Relaxed structures from a DFT study of a stack of WSe2, MoSe2 and WSe2 (bottom to top) in AbA BcB AbA stacking; sites lettered from the bottom, anions in capitals, strained to a common lattice

They can include metastable forms, forms that only their symmetry keeps from distorting, and reference structures, such as a clean host or a free molecule. Many lattices were held, and may come from another functional.

A free-standing sheet (1 Mo, 6 Se and 2 W atoms), relaxed in r2SCAN+rVV10:
9
Lattice="2.8604 -1.6514 0 2.8604 1.6514 0 0 0 31" pbc="T T F"
Se 0 0 7.246
W 1.907 0 8.913
Se 0 0 10.582
Se 1.907 0 13.839
Mo 3.814 0 15.5
Se 1.907 0 17.161
Se 0 0 20.418
W 1.907 0 22.087
Se 0 0 23.754

A free-standing sheet (1 Mo, 6 Se and 2 W atoms), relaxed in rev-vdW-DF2:
9
Lattice="2.8555 -1.6486 0 2.8555 1.6486 0 0 0 31" pbc="T T F"
Se 0 0 7.281
W 1.904 0 8.967
Se 0 0 10.657
Se 1.904 0 13.822
Mo 3.807 0 15.5
Se 1.904 0 17.178
Se 0 0 20.343
W 1.904 0 22.033
Se 0 0 23.719

A free-standing sheet (1 Mo, 6 Se and 2 W atoms), relaxed in optB86b-vdW:
9
Lattice="2.8534 -1.6474 0 2.8534 1.6474 0 0 0 31" pbc="T T F"
Se 0 0 7.265
W 1.902 0 8.952
Se 0 0 10.642
Se 1.902 0 13.821
Mo 3.805 0 15.5
Se 1.902 0 17.179
Se 0 0 20.358
W 1.902 0 22.048
Se 0 0 23.735

A free-standing sheet (1 Mo, 6 Se and 2 W atoms), relaxed in LDA:
9
Lattice="2.8144 -1.6249 0 2.8144 1.6249 0 0 0 31" pbc="T T F"
Se 0 0 7.437
W 1.876 0 9.107
Se 0 0 10.782
Se 1.876 0 13.838
Mo 3.753 0 15.5
Se 1.876 0 17.162
Se 0 0 20.218
W 1.876 0 21.893
Se 0 0 23.563
